Relaxed structures from a DFT study of randomly placed Sc atoms on Al sites in Al2Sc (Fd-3m); 5.9 per 100 lattice sites, or 9% of the Al sites

They can include metastable forms, forms that only their symmetry keeps from distorting, and reference structures, such as a clean host or a free molecule. Many lattices were held, and may come from another functional. Learned potentials proposed many of the starting structures, and made any amorphous part.

A periodic cell (124 Al and 80 Sc atoms), relaxed in PBEsol with the lattice free:
204
Lattice="3.7961 -11.4261 7.6191 -11.4123 -7.6085 -3.7842 7.6486 -7.6098 -15.2549" pbc="T T T"
Sc -2.002 -13.283 -17.088
Sc 0.907 -12.427 -16.192
Al -2.863 -16.187 -16.114
Al -4.764 -14.26 -16.14
Sc 3.843 -11.397 -15.185
Sc 7.56 -7.607 -15.181
Sc 0.005 -15.265 -15.109
Al -0.946 -19.975 -14.271
Al 0.998 -10.47 -14.283
Al 0.96 -18.109 -14.22
Al 2.876 -16.202 -14.227
Al -2.874 -14.29 -14.219
Al -0.973 -12.367 -14.227
Sc -1.901 -17.125 -13.293
Sc -5.66 -13.373 -13.299
Sc 1.924 -13.328 -13.264
Sc 5.715 -9.522 -13.306
Al -2.837 -19.955 -12.381
Al 0.972 -16.174 -12.355
Al -2.839 -12.4 -12.378
Al 4.78 -12.385 -12.37
Al 2.902 -10.473 -12.373
Al 1.012 -8.571 -12.436
Al -0.972 -21.858 -12.341
Al 2.831 -18.066 -12.311
Al -0.952 -14.292 -12.34
Al 6.69 -14.252 -12.344
Sc -7.513 -11.477 -11.473
Sc -0.005 -19.017 -11.399
Sc -3.789 -15.241 -11.402
Sc 3.826 -15.226 -11.398
Sc 0.045 -11.464 -11.432
Sc 7.607 -11.438 -11.398
Sc 3.846 -7.635 -11.429
Al -0.945 -23.79 -10.467
Al -2.83 -18.061 -10.482
Al 4.768 -18.07 -10.467
Al -0.94 -16.174 -10.46
Al 6.673 -16.166 -10.469
Al 0.965 -14.273 -10.465
Al 8.573 -14.265 -10.473
Al -4.716 -12.394 -10.484
Al 2.882 -12.384 -10.467
Al -2.822 -10.528 -10.478
Al 4.775 -10.477 -10.467
Sc -0.899 -8.597 -10.52
Al 6.665 -8.579 -10.481
Al 0.906 -21.836 -10.44
Al 2.84 -19.942 -10.441
Sc -5.545 -9.519 -9.591
Sc -1.86 -20.899 -9.536
Sc 5.696 -20.874 -9.464
Sc 1.904 -17.119 -9.521
Sc 9.473 -17.087 -9.484
Sc -1.88 -13.35 -9.515
Sc 5.717 -13.328 -9.531
Sc 1.974 -9.552 -9.511
Al 0.971 -19.971 -8.558
Al 8.571 -19.982 -8.566
Al -0.935 -18.075 -8.575
Al 6.664 -18.076 -8.56
Al -2.829 -16.183 -8.57
Al 4.756 -16.176 -8.59
Al -4.713 -14.307 -8.595
Al 2.882 -14.274 -8.575
Al -6.608 -12.42 -8.555
Al 0.991 -12.402 -8.552
Al -0.904 -10.505 -8.56
Al 6.674 -10.473 -8.574
Al -2.796 -8.574 -8.58
Al 4.776 -8.591 -8.577
Al 2.932 -6.665 -8.604
Al 2.832 -21.859 -8.549
Sc 7.636 -15.238 -7.661
Sc 0.008 -22.839 -7.605
Sc -3.749 -18.992 -7.613
Sc 3.808 -19.008 -7.624
Sc 0.023 -15.22 -7.637
Sc -3.791 -11.465 -7.634
Sc 3.805 -11.397 -7.645
Sc 0.088 -7.654 -7.637
Sc -6.789 -10.324 -6.753
Al -2.787 -21.903 -6.655
Al -0.911 -19.976 -6.664
Al 0.963 -18.054 -6.701
Al 8.578 -18.098 -6.665
Al -4.728 -16.179 -6.669
Al 2.866 -16.191 -6.697
Al -2.828 -14.278 -6.685
Al 4.745 -14.265 -6.704
Al -0.932 -12.373 -6.688
Al 6.665 -12.339 -6.711
Al 0.987 -10.501 -6.652
Al -4.677 -8.573 -6.711
Al 2.894 -8.594 -6.674
Al -2.828 -6.717 -6.687
Al 4.782 -6.68 -6.673
Al 6.678 -19.974 -6.64
Sc -1.837 -17.09 -5.766
Sc 5.726 -17.144 -5.768
Sc 1.887 -20.95 -5.741
Sc -5.691 -13.341 -5.722
Sc 1.913 -13.33 -5.728
Sc -1.846 -9.57 -5.733
Sc 5.725 -9.506 -5.739
Sc 1.952 -5.861 -5.737
Sc -9.619 -9.509 -5.581
Al 2.752 -3.125 -4.909
Al -0.913 -21.923 -4.803
Al -2.765 -19.957 -4.794
Al -4.71 -18.054 -4.79
Al 2.882 -18.062 -4.809
Al -6.644 -16.151 -4.773
Al 8.587 -16.22 -4.76
Al 0.982 -16.146 -4.816
Al -0.928 -14.27 -4.797
Sc 6.689 -14.268 -4.784
Al -2.817 -12.371 -4.764
Al 4.758 -12.344 -4.786
Al -4.742 -10.511 -4.842
Al 2.897 -10.482 -4.783
Sc -2.876 -4.725 -4.785
Al 0.973 -8.603 -4.744
Al -6.599 -8.528 -4.709
Al -0.893 -6.7 -4.737
Sc 0.039 -19.006 -3.871
Sc -3.773 -15.2 -3.879
Sc 3.798 -15.247 -3.829
Sc -7.611 -11.471 -3.79
Sc 0.058 -11.436 -3.849
Sc 3.844 -7.657 -3.825
Sc -3.749 -7.642 -3.798
Sc 0.012 -3.831 -3.66
Al 4.817 -18.102 -2.877
Al -2.745 -18.014 -2.941
Al -0.894 -16.165 -2.912
Al 6.663 -16.217 -2.855
Al -6.652 -14.262 -2.856
Al 0.98 -14.232 -2.927
Al -4.768 -12.376 -2.892
Al 2.882 -12.353 -2.858
Al -2.853 -10.479 -2.912
Al 4.764 -10.435 -2.884
Al -0.911 -8.588 -2.876
Al -6.566 -6.683 -2.889
Sc -4.626 -20.002 -2.799
Sc -8.574 -8.523 -2.778
Al 1.014 -6.701 -2.841
Al 2.872 -4.829 -2.844
Al -4.763 -4.742 -2.801
Sc -5.72 -17.078 -1.982
Sc -1.844 -13.282 -1.964
Sc 5.734 -13.282 -1.958
Sc 1.911 -17.122 -1.948
Sc 1.943 -9.51 -1.905
Sc -1.871 -5.717 -1.86
Sc -5.69 -9.576 -1.845
Al -0.872 -18.081 -1.036
Al 4.783 -16.217 -0.96
Al -2.783 -16.143 -1.041
Al 2.857 -14.304 -1.045
Al -4.73 -14.222 -1.018
Al 0.979 -12.326 -0.98
Al -0.887 -10.488 -0.982
Al -6.686 -12.369 -0.943
Al -8.577 -10.483 -0.877
Sc -2.837 -8.609 -0.903
Al -4.747 -6.661 -0.877
Al 2.846 -6.69 -0.936
Al 0.922 -4.8 -0.918
Al -0.991 -2.855 -0.87
Sc 0.047 -15.169 -0.125
Sc 3.795 -11.371 -0.056
Sc -3.655 -18.85 -0.016
Sc -7.688 -15.182 0.002
Sc -3.845 -11.438 0.042
Sc 0.036 -7.599 0.044
Al 4.812 -14.22 0.793
Sc -4.794 -16.147 0.931
Sc 2.875 -16.136 1.01
Sc -2.8 -14.304 0.983
Al -0.932 -12.312 0.985
Al 0.944 -10.451 0.962
Al 2.85 -8.548 0.952
Al -2.846 -6.664 1.018
Al -0.947 -4.75 1.014
Al 0.924 -2.883 1.001
Al -6.791 -18.035 1.084
Sc -1.848 -17.192 1.908
Sc 1.882 -13.25 1.899
Sc 1.887 -5.718 1.919
Sc -5.792 -13.265 1.984
Sc -1.882 -9.511 1.98
Al -4.8 -18.048 2.903
Al -6.718 -16.135 2.909
Sc 4.875 -12.366 2.905
Al -2.881 -12.326 2.909
Al 2.821 -10.47 2.859
Al 0.948 -8.561 2.879
Al -0.959 -14.151 3.001
Sc -3.895 -15.172 3.865
Sc -0.013 -11.357 3.882
Al 0.93 -14.262 4.839
Al 2.827 -12.352 4.814

A periodic cell (124 Al and 80 Sc atoms), relaxed in PBEsol with the lattice free:
204
Lattice="7.6454 -11.4281 3.8102 -15.2486 -3.792 3.7777 -0.018 -7.6255 -15.2244" pbc="T T T"
Sc -1.997 -9.485 -13.312
Al -4.773 -10.471 -12.372
Al 0.929 -8.607 -12.362
Al -1.016 -6.648 -12.389
Al -2.888 -12.373 -12.332
Sc 3.769 -15.26 -11.381
Sc -7.598 -11.397 -11.407
Sc -3.858 -7.626 -11.418
Sc -3.794 -15.215 -11.35
Sc 0.029 -11.39 -11.345
Al -6.641 -14.251 -10.484
Al -2.883 -10.452 -10.464
Al -1.007 -8.596 -10.457
Al 4.729 -18.087 -10.439
Al -0.935 -16.178 -10.445
Al 0.99 -14.278 -10.441
Al -12.316 -12.371 -10.406
Al -4.794 -12.338 -10.449
Al 2.864 -12.344 -10.415
Al -10.428 -10.447 -10.437
Al -8.545 -8.541 -10.444
Sc 1.913 -17.159 -9.496
Sc -5.671 -17.077 -9.496
Sc -9.481 -13.317 -9.478
Sc -1.918 -13.302 -9.486
Sc -5.729 -9.516 -9.521
Sc 1.922 -9.548 -9.46
Sc -1.981 -5.709 -9.523
Al 0.951 -19.993 -8.563
Al -0.922 -18.064 -8.566
Al 4.724 -16.187 -8.566
Al -10.512 -16.115 -8.576
Al -12.367 -14.254 -8.563
Al -4.758 -14.262 -8.563
Al 2.842 -14.283 -8.558
Al -6.67 -12.363 -8.566
Al -8.572 -10.459 -8.574
Al -0.989 -10.495 -8.554
Al -2.906 -8.603 -8.564
Al -10.445 -8.524 -8.564
Al -4.779 -6.693 -8.597
Al -6.625 -19.947 -8.521
Sc -8.587 -18.034 -8.543
Al -2.847 -16.185 -8.545
Al 0.959 -12.369 -8.544
Sc -7.631 -22.797 -7.586
Sc -3.741 -19.001 -7.588
Sc -7.583 -15.172 -7.579
Sc 0.004 -15.234 -7.619
Sc -11.392 -11.421 -7.604
Sc -3.839 -11.43 -7.631
Sc 3.812 -11.432 -7.612
Sc -0.048 -7.673 -7.591
Sc -7.632 -7.629 -7.634
Al -8.611 -19.97 -6.66
Al 0.967 -18.08 -6.669
Al 2.868 -16.204 -6.675
Al -2.838 -14.282 -6.67
Al 4.76 -14.283 -6.679
Al -10.485 -14.245 -6.651
Al -8.574 -12.364 -6.676
Al -0.969 -12.382 -6.687
Sc -14.324 -10.464 -6.68
Al -6.673 -10.48 -6.683
Al 0.939 -10.488 -6.672
Al -4.791 -8.583 -6.688
Al 2.86 -8.596 -6.667
Al -12.381 -8.538 -6.689
Al -2.898 -6.698 -6.688
Al -1.035 -4.797 -6.713
Al -6.648 -18.038 -6.628
Al -4.731 -16.153 -6.642
Sc 1.926 -13.316 -5.757
Sc -5.673 -20.891 -5.693
Sc -9.565 -17.073 -5.686
Sc -1.905 -17.149 -5.731
Sc -5.711 -13.326 -5.73
Sc -9.528 -9.524 -5.741
Sc -1.923 -9.547 -5.737
Sc -5.728 -5.773 -5.732
Al -4.738 -18.057 -4.778
Al -6.643 -16.159 -4.753
Al 0.942 -16.23 -4.794
Al -8.559 -14.265 -4.778
Al -0.976 -14.298 -4.798
Al 6.644 -14.29 -4.768
Al -10.461 -12.376 -4.766
Al -2.873 -12.382 -4.807
Al 4.76 -12.378 -4.802
Al -12.372 -10.47 -4.777
Al -4.769 -10.491 -4.802
Al 2.867 -10.47 -4.785
Al -6.696 -8.59 -4.812
Al 0.943 -8.592 -4.778
Al -14.308 -8.518 -4.77
Al -8.599 -6.685 -4.79
Al -0.99 -6.729 -4.807
Al -2.896 -4.804 -4.799
Sc 3.835 -15.277 -3.868
Sc -7.625 -11.443 -3.87
Sc -0.022 -11.422 -3.857
Sc -3.817 -7.674 -3.868
Sc -11.399 -7.643 -3.868
Sc -0.098 -3.972 -3.88
Sc -7.65 -18.983 -3.848
Sc -3.808 -15.238 -3.826
Al -8.612 -8.601 -2.957
Al -2.857 -18.08 -2.867
Al -8.573 -16.176 -2.891
Al -0.971 -16.217 -2.88
Al -6.663 -14.276 -2.871
Sc 0.96 -14.299 -2.872
Al -4.757 -12.407 -2.926
Al 2.852 -12.37 -2.903
Al -10.486 -10.49 -2.902
Al -2.856 -10.517 -2.898
Al 4.72 -10.487 -2.902
Al -0.959 -8.644 -2.912
Al -6.73 -6.672 -2.92
Al 0.925 -6.732 -2.878
Al -4.777 -4.801 -2.873
Al -2.945 -2.856 -2.898
Sc -9.552 -13.346 -1.99
Sc 5.627 -13.349 -1.956
Sc -13.384 -9.579 -1.985
Sc -5.743 -9.581 -2.035
Sc 1.871 -9.547 -1.954
Sc -1.942 -5.768 -1.968
Sc -5.709 -17.123 -1.949
Sc -1.931 -13.323 -1.914
Sc -9.505 -5.703 -1.942
Sc -0.896 -2.795 -1.076
Al -2.866 -16.201 -0.966
Al -4.728 -14.295 -1.005
Al -6.635 -12.376 -1.026
Al -8.574 -10.45 -1.037
Al -0.978 -10.483 -0.958
Al -10.478 -8.605 -0.997
Al -2.832 -8.603 -0.993
Sc -4.83 -6.755 -0.959
Sc -12.395 -6.674 -0.99
Al 2.901 -6.718 -0.961
Al -6.687 -4.741 -0.967
Al 2.863 -14.316 -0.922
Al 0.948 -12.375 -0.943
Sc 0.937 -4.8 -0.894
Sc -7.627 -15.212 -0.127
Sc -11.479 -11.432 -0.109
Sc -0.042 -15.244 0.003
Sc -3.751 -11.456 -0.048
Sc 3.733 -11.382 -0.022
Sc 0.026 -7.733 -0.03
Sc -7.703 -7.606 -0.017
Sc -3.869 -3.779 -0.006
Al -8.696 -12.31 0.765
Al -6.742 -18.101 0.905
Al -4.768 -16.138 0.906
Al -2.812 -14.266 0.915
Al 6.447 -12.205 0.906
Sc -6.64 -10.471 0.938
Al 0.962 -10.501 0.931
Al -12.309 -8.651 0.943
Al 2.864 -8.607 0.946
Al -10.412 -6.677 0.948
Al -2.869 -6.676 0.946
Al -0.946 -12.37 0.954
Al -4.658 -8.581 1.039
Al -8.534 -4.739 0.965
Al -1.062 -4.642 0.953
Al -6.671 -2.833 0.955
Al 0.983 -2.807 0.985
Sc -5.557 -13.298 1.881
Sc 1.881 -13.315 1.914
Sc -1.842 -9.554 1.921
Sc -9.51 -9.523 1.9
Sc 5.657 -9.472 1.908
Sc -5.743 -5.666 1.932
Sc -13.179 -5.698 1.96
Sc 2.024 -5.732 1.955
Sc -8.461 -14.18 2.703
Al -0.906 -14.285 2.845
Al -10.548 -12.384 2.787
Sc -0.884 -6.619 2.822
Al -2.788 -12.358 2.863
Al 4.729 -12.38 2.884
Al -4.702 -10.472 2.896
Al 2.852 -10.492 2.851
Al 0.989 -8.6 2.87
Al -6.639 -8.538 2.884
Al -8.556 -6.641 2.862
Al -10.387 -4.758 2.897
Sc -6.68 -16.237 2.994
Sc -3.654 -15.216 3.818
Sc -7.591 -11.355 3.845
Sc 0.034 -11.436 3.825
Sc -11.366 -7.599 3.815
Al -10.48 -10.462 4.722
Al -6.685 -14.153 4.791
Al 2.85 -12.352 4.779
Al -4.647 -12.335 4.807
Al -2.813 -10.431 4.753
Al -8.557 -8.489 4.755
Sc -1.816 -13.282 5.704
Sc -4.706 -14.267 6.684

A periodic cell (124 Al and 80 Sc atoms), relaxed in PBEsol with the lattice free:
204
Lattice="-0.0122 15.2533 0.0036 3.8139 -3.8201 -15.2233 -15.2349 -3.8021 -3.8051" pbc="T T T"
Al -10.5 -2.87 -18.067
Al -8.623 6.675 -18.076
Sc -8.567 -0.926 -18.027
Al -10.498 4.768 -18.045
Sc -9.583 -5.691 -17.107
Sc -5.682 -1.899 -17.093
Sc -9.554 1.966 -17.088
Sc -5.707 5.63 -17.1
Al -10.514 -0.925 -16.154
Al -6.652 2.894 -16.166
Al -8.601 4.76 -16.153
Al -2.804 6.637 -16.164
Al -10.477 6.685 -16.182
Sc -4.79 8.51 -16.233
Al -6.662 -4.762 -16.135
Al -8.563 -2.889 -16.141
Al -0.943 -2.896 -16.141
Al -2.869 -0.967 -16.145
Al -4.759 0.966 -16.14
Al -0.958 4.747 -16.137
Sc -11.425 -3.852 -15.233
Sc -3.807 -3.834 -15.184
Sc 3.776 -3.816 -15.206
Sc -7.573 0.013 -15.197
Sc 0.037 0.007 -15.192
Sc -3.8 3.804 -15.23
Sc -11.48 3.855 -15.236
Sc 3.773 3.85 -15.21
Sc -7.684 7.626 -15.213
Sc 0.025 7.62 -15.197
Al -8.591 -4.746 -14.276
Al -4.717 -0.986 -14.28
Al 2.868 -0.975 -14.284
Al -12.391 -0.914 -14.298
Al -2.844 0.945 -14.266
Al -8.589 2.897 -14.271
Al -0.971 2.864 -14.268
Al -6.699 4.794 -14.286
Al 0.954 4.766 -14.255
Al -12.39 6.681 -14.289
Al 2.841 6.682 -14.256
Al -10.488 8.58 -14.288
Al -2.843 8.582 -14.281
Al -0.934 10.479 -14.262
Al -6.647 -2.888 -14.246
Al 0.961 -2.888 -14.245
Al -10.513 0.959 -14.244
Al -4.756 6.648 -14.248
Sc -9.529 -1.924 -13.357
Sc -5.696 1.895 -13.401
Sc -1.914 -1.952 -13.335
Sc 1.912 1.93 -13.347
Sc -1.849 5.72 -13.316
Sc -9.546 5.758 -13.349
Sc -5.723 9.526 -13.301
Sc 1.896 9.517 -13.308
Al -10.473 -4.783 -12.38
Al -12.347 -2.85 -12.363
Al -4.744 -2.867 -12.362
Al 2.869 -2.888 -12.396
Al -6.643 -0.983 -12.398
Al 0.953 -0.99 -12.403
Al -0.964 0.921 -12.41
Al -10.506 2.912 -12.361
Al -2.848 2.862 -12.405
Al -12.406 4.767 -12.411
Al -4.756 4.808 -12.417
Al -6.706 6.674 -12.381
Al 0.941 6.671 -12.362
Al -8.568 8.589 -12.396
Al -0.974 8.558 -12.384
Al -2.829 10.478 -12.361
Sc -8.558 0.967 -12.304
Al 2.86 4.811 -12.342
Sc -7.552 -3.89 -11.456
Sc -11.513 0.069 -11.453
Sc -11.455 7.653 -11.474
Sc -3.767 -0.056 -11.442
Sc -0.02 3.84 -11.43
Sc -7.661 3.885 -11.423
Sc -3.802 7.631 -11.421
Sc -0.001 11.402 -11.428
Al -12.411 -4.784 -10.508
Al -10.512 -2.915 -10.495
Al -2.833 -2.875 -10.479
Al -8.446 -1.079 -10.481
Al -0.968 -1.003 -10.492
Sc 0.941 0.936 -10.459
Al -12.441 2.894 -10.506
Sc -4.798 2.859 -10.513
Al -10.522 4.797 -10.503
Al -2.849 4.78 -10.482
Al -8.569 6.687 -10.502
Al -0.978 6.67 -10.482
Al -6.638 8.569 -10.506
Al 0.936 8.58 -10.483
Al -4.734 10.448 -10.487
Al -6.632 0.857 -10.389
Sc -13.348 5.741 -9.579
Sc -9.512 9.496 -9.563
Sc -1.91 9.525 -9.571
Sc -5.644 -1.969 -9.495
Sc 1.922 -1.959 -9.543
Sc -13.387 -1.896 -9.536
Sc -1.916 1.9 -9.478
Sc -9.559 2.044 -9.47
Sc -5.735 5.736 -9.514
Sc 1.859 5.742 -9.525
Sc -10.47 -0.863 -8.656
Al -2.848 -0.994 -8.551
Al -4.734 0.931 -8.55
Al -12.441 1.021 -8.552
Al 0.923 2.891 -8.557
Sc -10.495 6.692 -8.557
Al -2.872 6.676 -8.583
Al -12.417 8.616 -8.571
Al -4.774 8.558 -8.59
Al -6.636 10.461 -8.564
Al 0.948 10.51 -8.609
Al -0.96 12.373 -8.582
Sc -8.672 -2.918 -8.472
Al -6.68 2.888 -8.527
Al -8.573 4.763 -8.542
Al -0.972 4.803 -8.549
Sc 0.009 7.615 -7.681
Sc -11.566 -3.813 -7.603
Sc -0.032 -0.013 -7.589
Sc -11.472 3.817 -7.57
Sc -3.804 3.827 -7.605
Sc -7.556 7.602 -7.626
Sc -3.826 11.449 -7.65
Sc -7.583 0.03 -7.539
Al -14.325 -2.827 -6.668
Al -12.424 -0.911 -6.664
Al -4.74 -0.934 -6.663
Al -2.817 0.918 -6.657
Al 0.931 4.776 -6.696
Al -4.783 6.634 -6.689
Al -2.883 8.555 -6.728
Al -0.929 10.491 -6.739
Al 0.942 12.427 -6.712
Al -6.607 -2.856 -6.65
Al -10.478 1.004 -6.647
Al -8.554 2.877 -6.628
Al -0.978 2.884 -6.642
Al -14.28 4.79 -6.623
Al -6.679 4.773 -6.643
Al -12.389 6.692 -6.598
Al -10.507 8.61 -6.624
Al -8.43 10.358 -6.612
Sc -1.875 -1.874 -5.724
Sc -9.509 -1.798 -5.654
Sc -13.371 1.908 -5.685
Sc -5.716 1.897 -5.73
Sc -9.493 5.718 -5.678
Sc -1.923 5.712 -5.747
Sc -5.682 9.46 -5.702
Sc -13.388 9.576 -5.678
Al 0.943 -0.959 -4.769
Al -14.303 -0.947 -4.777
Al -6.624 -0.94 -4.753
Al -0.941 0.948 -4.775
Al -10.467 2.876 -4.76
Al -2.833 2.86 -4.782
Al -4.748 4.779 -4.79
Al -6.674 6.68 -4.756
Sc -0.952 8.583 -4.777
Sc -2.827 10.473 -4.759
Al -12.448 -2.828 -4.746
Al -8.566 0.968 -4.741
Al -12.412 4.803 -4.739
Al 0.955 6.649 -4.734
Al -14.28 6.724 -4.736
Al -8.554 8.554 -4.715
Sc -10.416 10.572 -4.718
Al -4.761 12.418 -4.739
Sc -11.444 0.048 -3.84
Sc -3.762 -0.022 -3.822
Sc -7.638 3.848 -3.805
Sc -0.019 3.807 -3.801
Sc -11.444 7.638 -3.75
Sc -7.488 11.432 -3.819
Sc 0.05 11.508 -3.757
Sc -3.854 7.549 -3.732
Al -6.675 0.958 -2.853
Al -10.626 -2.706 -2.847
Al -8.544 -0.893 -2.847
Al -0.942 -0.938 -2.831
Sc -4.752 2.865 -2.846
Al -10.448 4.816 -2.847
Al -2.834 4.776 -2.83
Al -0.966 6.645 -2.818
Al -8.549 6.651 -2.818
Al -6.631 8.532 -2.823
Al -4.748 10.47 -2.815
Al -2.855 12.416 -2.811
Sc -1.875 1.875 -1.878
Sc -5.733 5.736 -1.858
Sc -5.708 13.38 -1.901
Sc -1.905 9.54 -1.83
Al -0.955 4.777 -0.941
Al -2.844 6.669 -0.902
Al -0.951 12.416 -0.92
Al -2.858 14.275 -0.932
